Relaxed surfaces of LaRh6AlGe3 (P-6m2)

Miller indices refer to the conventional cell with roughly a = 7.2 Å, c = 3.9 Å. A slab's termination, or an adsorbate's site, needn't be the most stable one. Unless it was free, the lattice is the bulk crystal's, which may come from another functional.

A (20-21) slab (3 Al, 9 Ge, 3 La and 18 Rh atoms), relaxed in RPBE with the first 17 atoms held:
33
Lattice="7.2748 0 0 3.6374 10.0581 0 0 0 22.1117" pbc="T T F"
Al 7.275 2.619 6.608
Rh 7.275 0.054 6.904
Rh 5.87 4.688 7.19
Rh 8.68 4.688 7.19
Rh 7.275 7.29 7.173
La 3.637 6.887 7.434
Ge 5.886 9.342 7.572
Ge 8.664 9.342 7.572
Rh 2.152 1.827 7.673
Rh 5.122 1.827 7.673
Ge 3.637 3.828 7.908
Al 7.275 5.687 9.026
Rh 7.275 3.116 9.096
Rh 3.637 0.266 9.512
Rh 5.832 7.736 9.604
Rh 8.717 7.736 9.604
La 0 0 9.844
Rh 2.199 4.85 9.965
Rh 5.076 4.85 9.965
Ge 2.191 2.332 10.101
Ge 5.084 2.332 10.101
Ge 3.637 6.891 10.522
Rh 7.275 6.18 11.568
Al 7.275 8.807 11.554
Rh 3.637 3.339 11.982
Rh 2.142 0.803 12.058
Rh 5.133 0.803 12.058
La 7.275 3.172 12.197
Rh 5.046 7.963 12.277
Rh 9.503 7.963 12.277
Ge 2.226 5.461 12.481
Ge 5.049 5.461 12.481
Ge 3.637 9.907 12.993

A (20-21) slab (3 Al, 9 Ge, 3 La and 18 Rh atoms), relaxed in RPBE with the first 17 atoms held:
33
Lattice="7.2748 0 0 3.6374 10.0581 0 0 0 22.1117" pbc="T T F"
Ge 3.637 9.93 6.613
Ge 2.224 5.476 7.104
Ge 5.051 5.476 7.104
Rh 5.059 7.987 7.3
Rh 9.491 7.987 7.3
La 7.275 3.187 7.426
Rh 2.145 0.817 7.553
Rh 5.129 0.817 7.553
Rh 3.637 3.337 7.637
Rh 7.275 6.192 8.029
Al 7.275 8.817 8.06
Ge 3.637 6.947 9.026
Ge 2.188 2.319 9.525
Ge 5.086 2.319 9.525
Rh 2.187 4.896 9.602
Rh 5.088 4.896 9.602
La 0 0 9.768
Rh 5.829 7.769 10.034
Rh 8.72 7.769 10.034
Rh 3.637 0.236 10.076
Rh 7.275 3.17 10.434
Al 7.275 5.709 10.511
Ge 3.637 3.841 11.702
Rh 2.152 1.841 11.92
Rh 5.122 1.841 11.92
Ge 5.89 9.361 12.059
Ge 8.659 9.361 12.059
La 3.637 6.904 12.182
Rh 5.877 4.721 12.38
Rh 8.673 4.721 12.38
Rh 7.275 7.285 12.42
Rh 7.275 0.078 12.707
Al 7.275 2.646 12.941

A (20-21) slab with N added as an adsorbate (3 Al, 9 Ge, 3 La, 1 N and 18 Rh atoms), relaxed in RPBE with the first 17 atoms held:
34
Lattice="7.2748 0 0 3.6374 10.0581 0 0 0 22.1117" pbc="T T F"
Ge 3.637 9.93 6.613
Ge 2.224 5.476 7.104
Ge 5.051 5.476 7.104
Rh 5.059 7.987 7.3
Rh 9.491 7.987 7.3
La 7.275 3.187 7.426
Rh 2.145 0.817 7.553
Rh 5.129 0.817 7.553
Rh 3.637 3.337 7.637
Rh 7.275 6.192 8.029
Al 7.275 8.817 8.06
Ge 3.637 6.947 9.026
Ge 2.188 2.319 9.525
Ge 5.086 2.319 9.525
Rh 2.187 4.896 9.602
Rh 5.088 4.896 9.602
La 0 0 9.768
Rh 5.846 7.768 10.044
Rh 8.704 7.768 10.044
Rh 3.638 0.246 10.065
Rh 7.275 3.143 10.423
Al 7.275 5.669 10.464
Ge 3.637 3.869 11.762
Rh 2.17 1.854 11.925
Rh 5.105 1.854 11.925
Ge 5.922 9.376 12.058
Ge 8.627 9.377 12.059
La 3.637 6.966 12.155
Rh 7.275 7.212 12.445
Rh 5.933 4.694 12.49
Rh 8.616 4.695 12.49
Rh 3.637 10.037 12.687
Al 7.275 2.486 12.867
N 7.274 5.662 13.511

A (20-21) slab with N added as an adsorbate (3 Al, 9 Ge, 3 La, 1 N and 18 Rh atoms), relaxed in RPBE with the first 17 atoms held:
34
Lattice="7.2748 0 0 3.6374 10.0581 0 0 0 22.1117" pbc="T T F"
Ge 3.637 9.93 6.613
Ge 2.224 5.476 7.104
Ge 5.051 5.476 7.104
Rh 5.059 7.987 7.3
Rh 9.491 7.987 7.3
La 7.275 3.187 7.426
Rh 2.145 0.817 7.553
Rh 5.129 0.817 7.553
Rh 3.637 3.337 7.637
Rh 7.275 6.192 8.029
Al 7.275 8.817 8.06
Ge 3.637 6.947 9.026
Ge 2.188 2.319 9.525
Ge 5.086 2.319 9.525
Rh 2.187 4.896 9.602
Rh 5.088 4.896 9.602
La 0 0 9.768
Rh 5.828 7.765 10.014
Rh 3.636 0.237 10.062
Rh 8.7 7.757 10.07
Rh 7.279 3.159 10.435
Al 7.285 5.691 10.521
Ge 3.631 3.864 11.652
Rh 5.106 1.848 11.909
Rh 2.16 1.851 11.917
Ge 5.853 9.414 12.003
Ge 8.59 9.35 12.067
Rh 8.706 4.673 12.38
La 3.548 6.988 12.353
Rh 5.859 4.66 12.469
Rh 7.024 7.251 12.487
Rh 7.231 0.046 12.686
Al 7.286 2.577 12.92
N 5.744 6.253 13.412

A (20-21) slab with O added as an adsorbate (3 Al, 9 Ge, 3 La, 1 O and 18 Rh atoms), relaxed in RPBE with the first 17 atoms held:
34
Lattice="7.2748 0 0 3.6374 10.0581 0 0 0 22.1117" pbc="T T F"
Ge 3.637 9.93 6.613
Ge 2.224 5.476 7.104
Ge 5.051 5.476 7.104
Rh 5.059 7.987 7.3
Rh 9.491 7.987 7.3
La 7.275 3.187 7.426
Rh 2.145 0.817 7.553
Rh 5.129 0.817 7.553
Rh 3.637 3.337 7.637
Rh 7.275 6.192 8.029
Al 7.275 8.817 8.06
Ge 3.637 6.947 9.026
Ge 2.188 2.319 9.525
Ge 5.086 2.319 9.525
Rh 2.187 4.896 9.602
Rh 5.088 4.896 9.602
La 0 0 9.768
Rh 5.833 7.773 10.014
Rh 3.645 0.247 10.064
Rh 8.692 7.754 10.05
Rh 7.281 3.162 10.443
Al 7.274 5.694 10.539
Ge 3.667 3.875 11.639
Rh 5.121 1.84 11.906
Rh 2.181 1.869 11.912
Ge 5.885 9.435 12.003
Ge 8.63 9.302 12.051
Rh 8.716 4.663 12.369
Rh 5.888 4.634 12.467
La 3.737 6.967 12.454
Rh 7.096 7.28 12.467
Rh 7.252 0.059 12.666
Al 7.293 2.592 12.938
O 5.617 6.354 13.533

A (20-21) slab with O added as an adsorbate (3 Al, 9 Ge, 3 La, 1 O and 18 Rh atoms), relaxed in RPBE with the first 17 atoms held:
34
Lattice="7.2748 0 0 3.6374 10.0581 0 0 0 22.1117" pbc="T T F"
Ge 3.637 9.93 6.613
Ge 2.224 5.476 7.104
Ge 5.051 5.476 7.104
Rh 5.059 7.987 7.3
Rh 9.491 7.987 7.3
La 7.275 3.187 7.426
Rh 2.145 0.817 7.553
Rh 5.129 0.817 7.553
Rh 3.637 3.337 7.637
Rh 7.275 6.192 8.029
Al 7.275 8.817 8.06
Ge 3.637 6.947 9.026
Ge 2.188 2.319 9.525
Ge 5.086 2.319 9.525
Rh 2.187 4.896 9.602
Rh 5.088 4.896 9.602
La 0 0 9.768
Rh 5.832 7.773 10.036
Rh 8.718 7.773 10.035
Rh 3.637 0.242 10.05
Rh 7.275 3.149 10.446
Al 7.275 5.7 10.52
Ge 3.638 3.862 11.64
Rh 2.162 1.84 11.921
Rh 5.114 1.84 11.921
Ge 5.905 9.373 12.051
Ge 8.645 9.374 12.051
La 3.634 6.848 12.217
Rh 5.869 4.7 12.393
Rh 8.682 4.701 12.393
Rh 7.276 7.325 12.414
Rh 7.275 0.015 12.679
Al 7.275 2.508 13.018
O 7.275 4.118 13.854
